Relaxed structures from a DFT study of HBr adsorbed on bare Ge(100), with buckled dimers (p(2×2))

They can include metastable forms and reference structures, such as a clean host or a free molecule. Learned potentials proposed many of the starting structures, and made any amorphous part.

A slab (BrGe56H17), relaxed in r2SCAN+rVV10 with the first 32 atoms held:
74
Lattice="11.3135 0 0 0 11.3135 0 0 0 27" pbc="T T F"
H 3.683 0.842 5.007
H 9.322 0.855 5
H 4.815 1.974 5.007
H 10.459 1.992 5
H 0.855 3.665 5
H 6.498 3.683 5.007
H 1.992 4.802 5
H 7.63 4.815 5.007
H 3.665 6.511 5
H 9.34 6.498 5.007
H 4.802 7.649 5
H 10.472 7.63 5.007
H 0.842 9.34 5.007
H 6.511 9.322 5
H 1.974 10.472 5.007
H 7.649 10.459 5
Ge 2.828 0 5.938
Ge 8.485 0 5.938
Ge 0 2.828 5.938
Ge 5.657 2.828 5.938
Ge 2.828 5.657 5.938
Ge 8.485 5.657 5.938
Ge 0 8.485 5.938
Ge 5.657 8.485 5.938
Ge 1.414 1.414 7.353
Ge 7.071 1.414 7.353
Ge 4.243 4.243 7.353
Ge 9.899 4.243 7.353
Ge 1.414 7.071 7.353
Ge 7.071 7.071 7.353
Ge 4.243 9.899 7.353
Ge 9.899 9.899 7.353
Ge 11.309 0.009 8.764
Ge 8.528 2.783 8.756
Ge 2.786 2.872 8.759
Ge 0 5.65 8.762
Ge 5.644 5.665 8.76
Ge 2.868 8.45 8.756
Ge 8.444 8.526 8.766
Ge 5.675 11.299 8.757
Ge 4.214 1.413 10.067
Ge 7.09 4.216 10.079
Ge 9.873 7.088 10.097
Ge 1.424 9.862 10.093
Ge 4.261 7.063 10.248
Ge 9.918 1.398 10.257
Ge 1.392 4.267 10.257
Ge 7.059 9.926 10.268
Ge 5.639 2.813 11.445
Ge 2.807 0.021 11.458
Ge 8.467 5.645 11.484
Ge 11.28 8.496 11.484
Ge 11.295 2.852 11.711
Ge 2.79 5.711 11.699
Ge 5.647 8.496 11.712
Ge 8.514 11.304 11.727
Ge 1.442 1.342 13.001
Ge 7.15 1.596 13.034
Ge 4.287 4.222 12.982
Ge 4.047 9.848 13.042
Ge 9.759 4.241 13.078
Ge 7.236 7.157 13.068
Ge 1.445 7.273 13.084
Ge 9.929 9.775 13.064
Ge 5.094 0.578 13.809
Ge 10.615 6.399 13.838
Ge 6.422 5.011 13.864
Ge 3.341 2.32 14.198
Ge 0.573 10.716 14.234
Ge 8.07 3.268 14.693
Ge 8.94 8.098 14.664
Ge 2.394 8.944 14.738
H 3.126 2.576 15.696
Br 11.122 0.241 16.31

A slab (BrGe56H17), relaxed in r2SCAN+rVV10 with the first 32 atoms held:
74
Lattice="11.3135 0 0 0 11.3135 0 0 0 27" pbc="T T F"
H 3.683 0.842 5.007
H 9.322 0.855 5
H 4.815 1.974 5.007
H 10.459 1.992 5
H 0.855 3.665 5
H 6.498 3.683 5.007
H 1.992 4.802 5
H 7.63 4.815 5.007
H 3.665 6.511 5
H 9.34 6.498 5.007
H 4.802 7.649 5
H 10.472 7.63 5.007
H 0.842 9.34 5.007
H 6.511 9.322 5
H 1.974 10.472 5.007
H 7.649 10.459 5
Ge 2.828 0 5.938
Ge 8.485 0 5.938
Ge 0 2.828 5.938
Ge 5.657 2.828 5.938
Ge 2.828 5.657 5.938
Ge 8.485 5.657 5.938
Ge 0 8.485 5.938
Ge 5.657 8.485 5.938
Ge 1.414 1.414 7.353
Ge 7.071 1.414 7.353
Ge 4.243 4.243 7.353
Ge 9.899 4.243 7.353
Ge 1.414 7.071 7.353
Ge 7.071 7.071 7.353
Ge 4.243 9.899 7.353
Ge 9.899 9.899 7.353
Ge 5.657 -0.001 8.769
Ge 11.298 0.004 8.76
Ge 8.525 2.794 8.758
Ge 2.791 2.866 8.761
Ge 0.02 5.637 8.756
Ge 5.653 5.672 8.76
Ge 2.863 8.445 8.758
Ge 8.437 8.533 8.756
Ge 4.214 1.442 10.107
Ge 7.076 4.213 10.089
Ge 9.884 7.087 10.055
Ge 1.444 9.894 10.089
Ge 9.914 1.395 10.248
Ge 4.262 7.056 10.249
Ge 1.402 4.254 10.263
Ge 7.05 9.921 10.264
Ge 8.499 5.667 11.446
Ge 11.303 8.473 11.446
Ge 5.688 2.809 11.494
Ge 2.847 11.284 11.493
Ge 8.441 0.052 11.713
Ge 0.025 2.787 11.709
Ge 2.869 5.632 11.709
Ge 5.604 8.53 11.713
Ge 9.731 4.145 13.016
Ge 7.082 7.016 12.989
Ge 1.512 7.239 13.016
Ge 9.954 9.888 12.991
Ge 1.616 1.464 13.081
Ge 7.008 1.527 13.092
Ge 4.191 4.04 13.08
Ge 4.128 9.962 13.091
Ge 10.808 6.162 13.812
Ge 6.339 4.858 13.851
Ge 0.794 10.634 13.861
Ge 9.05 7.92 14.136
Ge 5.099 0.557 14.3
Ge 3.295 2.36 14.734
Ge 8.063 3.211 14.655
Ge 2.444 8.909 14.653
H 5.592 0.059 15.675
Br 8.726 8.243 16.429

A slab (BrGe56H17), relaxed in r2SCAN+rVV10 with the first 32 atoms held:
74
Lattice="11.3135 0 0 0 11.3135 0 0 0 27" pbc="T T F"
H 3.683 0.842 5.007
H 9.322 0.855 5
H 4.815 1.974 5.007
H 10.459 1.992 5
H 0.855 3.665 5
H 6.498 3.683 5.007
H 1.992 4.802 5
H 7.63 4.815 5.007
H 3.665 6.511 5
H 9.34 6.498 5.007
H 4.802 7.649 5
H 10.472 7.63 5.007
H 0.842 9.34 5.007
H 6.511 9.322 5
H 1.974 10.472 5.007
H 7.649 10.459 5
Ge 2.828 0 5.938
Ge 8.485 0 5.938
Ge 0 2.828 5.938
Ge 5.657 2.828 5.938
Ge 2.828 5.657 5.938
Ge 8.485 5.657 5.938
Ge 0 8.485 5.938
Ge 5.657 8.485 5.938
Ge 1.414 1.414 7.353
Ge 7.071 1.414 7.353
Ge 4.243 4.243 7.353
Ge 9.899 4.243 7.353
Ge 1.414 7.071 7.353
Ge 7.071 7.071 7.353
Ge 4.243 9.899 7.353
Ge 9.899 9.899 7.353
Ge 11.306 0.013 8.76
Ge 8.521 2.788 8.756
Ge 2.786 2.871 8.759
Ge 0.008 5.656 8.762
Ge 5.649 5.661 8.764
Ge 2.874 8.442 8.756
Ge 8.445 8.526 8.766
Ge 5.672 11.295 8.757
Ge 4.245 1.443 10.067
Ge 7.11 4.233 10.093
Ge 9.884 7.097 10.096
Ge 1.442 9.88 10.079
Ge 9.909 1.396 10.248
Ge 1.392 4.264 10.257
Ge 4.261 7.053 10.257
Ge 7.046 9.912 10.267
Ge 2.845 0.017 11.444
Ge 5.638 2.85 11.458
Ge 8.478 5.69 11.484
Ge 0.013 8.503 11.485
Ge 8.477 0.009 11.712
Ge 11.263 2.866 11.7
Ge 2.808 5.675 11.712
Ge 5.669 8.456 11.727
Ge 1.437 1.369 12.982
Ge 7.127 1.61 13.042
Ge 4.316 4.214 13.002
Ge 4.063 9.82 13.033
Ge 9.702 4.213 13.084
Ge 7.199 7.042 13.062
Ge 1.419 7.212 13.078
Ge 9.816 9.734 13.069
Ge 5.081 0.563 13.807
Ge 10.575 6.356 13.841
Ge 0.649 10.547 13.865
Ge 3.338 2.315 14.199
Ge 6.26 5.083 14.231
Ge 8.032 3.263 14.737
Ge 8.875 8.03 14.666
Ge 2.392 8.9 14.693
H 3.084 2.53 15.697
Br 5.432 5.853 16.308

A slab (BrGe56H17), relaxed in r2SCAN+rVV10 with the first 32 atoms held:
74
Lattice="11.3135 0 0 0 11.3135 0 0 0 27" pbc="T T F"
H 3.683 0.842 5.007
H 9.322 0.855 5
H 4.815 1.974 5.007
H 10.459 1.992 5
H 0.855 3.665 5
H 6.498 3.683 5.007
H 1.992 4.802 5
H 7.63 4.815 5.007
H 3.665 6.511 5
H 9.34 6.498 5.007
H 4.802 7.649 5
H 10.472 7.63 5.007
H 0.842 9.34 5.007
H 6.511 9.322 5
H 1.974 10.472 5.007
H 7.649 10.459 5
Ge 2.828 0 5.938
Ge 8.485 0 5.938
Ge 0 2.828 5.938
Ge 5.657 2.828 5.938
Ge 2.828 5.657 5.938
Ge 8.485 5.657 5.938
Ge 0 8.485 5.938
Ge 5.657 8.485 5.938
Ge 1.414 1.414 7.353
Ge 7.071 1.414 7.353
Ge 4.243 4.243 7.353
Ge 9.899 4.243 7.353
Ge 1.414 7.071 7.353
Ge 7.071 7.071 7.353
Ge 4.243 9.899 7.353
Ge 9.899 9.899 7.353
Ge 5.664 -0.001 8.762
Ge 11.303 0.005 8.764
Ge 8.53 2.786 8.756
Ge 2.788 2.87 8.765
Ge 0.014 5.639 8.757
Ge 5.649 5.67 8.76
Ge 2.863 8.445 8.755
Ge 8.441 8.528 8.759
Ge 4.224 1.438 10.095
Ge 7.095 4.222 10.079
Ge 9.898 7.098 10.068
Ge 1.449 9.887 10.092
Ge 4.251 7.053 10.248
Ge 9.917 1.397 10.257
Ge 1.389 4.255 10.267
Ge 7.048 9.922 10.257
Ge 8.498 5.673 11.447
Ge 2.815 0.032 11.482
Ge 5.665 2.844 11.484
Ge 11.291 8.504 11.459
Ge 8.463 0.021 11.711
Ge 0.011 2.8 11.727
Ge 2.818 5.667 11.712
Ge 5.603 8.525 11.699
Ge 9.721 4.168 13.034
Ge 7.091 7.029 12.984
Ge 1.469 7.268 13.044
Ge 9.971 9.873 13.001
Ge 1.539 1.385 13.063
Ge 7.076 1.558 13.079
Ge 4.159 4.078 13.067
Ge 4.042 9.873 13.081
Ge 4.916 0.704 13.836
Ge 10.74 6.221 13.813
Ge 6.304 4.893 13.866
Ge 8.995 7.973 14.197
Ge 0.599 10.741 14.232
Ge 3.215 2.374 14.665
Ge 8.049 3.246 14.694
Ge 2.374 8.923 14.738
H 8.742 8.19 15.695
Br 11.076 0.191 16.308

A slab (BrGe56H17), relaxed in r2SCAN+rVV10 with the first 32 atoms held:
74
Lattice="11.3135 0 0 0 11.3135 0 0 0 27" pbc="T T F"
H 3.683 0.842 5.007
H 9.322 0.855 5
H 4.815 1.974 5.007
H 10.459 1.992 5
H 0.855 3.665 5
H 6.498 3.683 5.007
H 1.992 4.802 5
H 7.63 4.815 5.007
H 3.665 6.511 5
H 9.34 6.498 5.007
H 4.802 7.649 5
H 10.472 7.63 5.007
H 0.842 9.34 5.007
H 6.511 9.322 5
H 1.974 10.472 5.007
H 7.649 10.459 5
Ge 2.828 0 5.938
Ge 8.485 0 5.938
Ge 0 2.828 5.938
Ge 5.657 2.828 5.938
Ge 2.828 5.657 5.938
Ge 8.485 5.657 5.938
Ge 0 8.485 5.938
Ge 5.657 8.485 5.938
Ge 1.414 1.414 7.353
Ge 7.071 1.414 7.353
Ge 4.243 4.243 7.353
Ge 9.899 4.243 7.353
Ge 1.414 7.071 7.353
Ge 7.071 7.071 7.353
Ge 4.243 9.899 7.353
Ge 9.899 9.899 7.353
Ge 11.294 0.019 8.757
Ge 8.523 2.79 8.761
Ge 2.787 2.866 8.76
Ge 0.013 5.652 8.758
Ge 5.654 5.66 8.768
Ge 2.875 8.439 8.755
Ge 8.447 8.527 8.761
Ge 5.661 11.3 8.758
Ge 4.235 1.441 10.086
Ge 7.098 4.217 10.103
Ge 9.873 7.08 10.087
Ge 1.431 9.883 10.058
Ge 9.911 1.402 10.265
Ge 1.394 4.264 10.252
Ge 4.261 7.051 10.263
Ge 7.049 9.919 10.253
Ge 0.009 8.496 11.447
Ge 2.819 11.305 11.447
Ge 5.629 2.845 11.485
Ge 8.47 5.685 11.486
Ge 8.45 0.024 11.715
Ge 11.289 2.863 11.715
Ge 2.857 5.62 11.713
Ge 5.693 8.456 11.713
Ge 1.58 1.498 13.023
Ge 1.366 7.111 13.003
Ge 9.813 9.732 13.024
Ge 4.201 9.945 13.004
Ge 7.115 1.614 13.081
Ge 4.274 4.115 13.069
Ge 9.698 4.196 13.083
Ge 7.197 7.039 13.07
Ge 0.535 10.776 13.827
Ge 4.966 0.788 13.857
Ge 10.524 6.344 13.858
Ge 6.225 5.087 14.217
Ge 2.284 9.027 14.217
Ge 3.247 2.446 14.664
Ge 8.023 3.289 14.747
Ge 8.867 8.065 14.664
H 2.533 8.779 15.71
Br 5.42 5.891 16.297

A slab (BrGe56H17), relaxed in r2SCAN+rVV10 with the first 32 atoms held:
74
Lattice="11.3135 0 0 0 11.3135 0 0 0 27" pbc="T T F"
H 3.683 0.842 5.007
H 9.322 0.855 5
H 4.815 1.974 5.007
H 10.459 1.992 5
H 0.855 3.665 5
H 6.498 3.683 5.007
H 1.992 4.802 5
H 7.63 4.815 5.007
H 3.665 6.511 5
H 9.34 6.498 5.007
H 4.802 7.649 5
H 10.472 7.63 5.007
H 0.842 9.34 5.007
H 6.511 9.322 5
H 1.974 10.472 5.007
H 7.649 10.459 5
Ge 2.828 0 5.938
Ge 8.485 0 5.938
Ge 0 2.828 5.938
Ge 5.657 2.828 5.938
Ge 2.828 5.657 5.938
Ge 8.485 5.657 5.938
Ge 0 8.485 5.938
Ge 5.657 8.485 5.938
Ge 1.414 1.414 7.353
Ge 7.071 1.414 7.353
Ge 4.243 4.243 7.353
Ge 9.899 4.243 7.353
Ge 1.414 7.071 7.353
Ge 7.071 7.071 7.353
Ge 4.243 9.899 7.353
Ge 9.899 9.899 7.353
Ge 11.312 0.008 8.762
Ge 8.527 2.786 8.759
Ge 2.785 2.875 8.756
Ge 0.004 5.648 8.764
Ge 5.638 5.673 8.757
Ge 2.869 8.445 8.765
Ge 8.444 8.52 8.756
Ge 5.669 11.306 8.76
Ge 4.221 1.44 10.079
Ge 7.097 4.244 10.067
Ge 9.886 7.107 10.094
Ge 1.437 9.882 10.096
Ge 7.051 9.909 10.248
Ge 9.92 1.391 10.257
Ge 1.395 4.26 10.256
Ge 4.253 7.046 10.268
Ge 5.671 2.843 11.445
Ge 2.842 0.012 11.484
Ge 8.502 5.636 11.459
Ge 0.03 8.474 11.483
Ge 0.016 2.808 11.712
Ge 2.797 5.668 11.727
Ge 5.664 8.477 11.712
Ge 8.522 11.262 11.7
Ge 7.024 1.435 12.983
Ge 4.164 4.064 13.033
Ge 9.869 4.317 13.001
Ge 7.265 7.128 13.044
Ge 1.552 1.42 13.079
Ge 1.382 7.196 13.063
Ge 9.868 9.699 13.083
Ge 4.074 9.815 13.067
Ge 6.218 5.084 13.811
Ge 0.697 10.575 13.838
Ge 4.887 0.648 13.863
Ge 7.969 3.339 14.198
Ge 10.739 6.256 14.235
Ge 3.241 2.393 14.693
Ge 8.92 8.03 14.739
Ge 2.37 8.873 14.663
H 8.185 3.084 15.696
Br 0.19 5.416 16.311

A slab (BrGe56H17), relaxed in r2SCAN+rVV10 with the first 32 atoms held:
74
Lattice="11.3135 0 0 0 11.3135 0 0 0 27" pbc="T T F"
H 3.683 0.842 5.007
H 9.322 0.855 5
H 4.815 1.974 5.007
H 10.459 1.992 5
H 0.855 3.665 5
H 6.498 3.683 5.007
H 1.992 4.802 5
H 7.63 4.815 5.007
H 3.665 6.511 5
H 9.34 6.498 5.007
H 4.802 7.649 5
H 10.472 7.63 5.007
H 0.842 9.34 5.007
H 6.511 9.322 5
H 1.974 10.472 5.007
H 7.649 10.459 5
Ge 2.828 0 5.938
Ge 8.485 0 5.938
Ge 0 2.828 5.938
Ge 5.657 2.828 5.938
Ge 2.828 5.657 5.938
Ge 8.485 5.657 5.938
Ge 0 8.485 5.938
Ge 5.657 8.485 5.938
Ge 1.414 1.414 7.353
Ge 7.071 1.414 7.353
Ge 4.243 4.243 7.353
Ge 9.899 4.243 7.353
Ge 1.414 7.071 7.353
Ge 7.071 7.071 7.353
Ge 4.243 9.899 7.353
Ge 9.899 9.899 7.353
Ge 11.308 0.014 8.758
Ge 8.522 2.787 8.76
Ge 2.781 2.876 8.755
Ge 0.002 5.655 8.768
Ge 5.643 5.662 8.758
Ge 2.869 8.448 8.76
Ge 8.446 8.524 8.761
Ge 5.675 11.295 8.758
Ge 4.225 1.432 10.058
Ge 7.098 4.235 10.087
Ge 9.872 7.098 10.102
Ge 1.422 9.872 10.087
Ge 9.92 1.395 10.252
Ge 1.394 4.263 10.263
Ge 4.261 7.05 10.253
Ge 7.058 9.912 10.264
Ge 2.835 0.011 11.446
Ge 5.646 2.821 11.446
Ge 8.5 5.631 11.487
Ge 0.026 8.471 11.487
Ge 11.275 2.86 11.713
Ge 2.797 5.696 11.713
Ge 5.678 8.453 11.714
Ge 8.518 11.292 11.714
Ge 1.453 1.37 13.003
Ge 7.154 1.583 13.022
Ge 4.286 4.204 13.003
Ge 4.073 9.816 13.022
Ge 9.771 4.276 13.072
Ge 7.267 7.119 13.082
Ge 1.381 7.2 13.072
Ge 9.852 9.703 13.082
Ge 5.117 0.539 13.822
Ge 6.441 4.971 13.858
Ge 0.685 10.529 13.859
Ge 3.369 2.287 14.218
Ge 10.738 6.233 14.217
Ge 8.098 3.25 14.664
Ge 8.939 8.031 14.747
Ge 2.406 8.872 14.664
H 3.126 2.531 15.712
Br 0.214 5.444 16.309
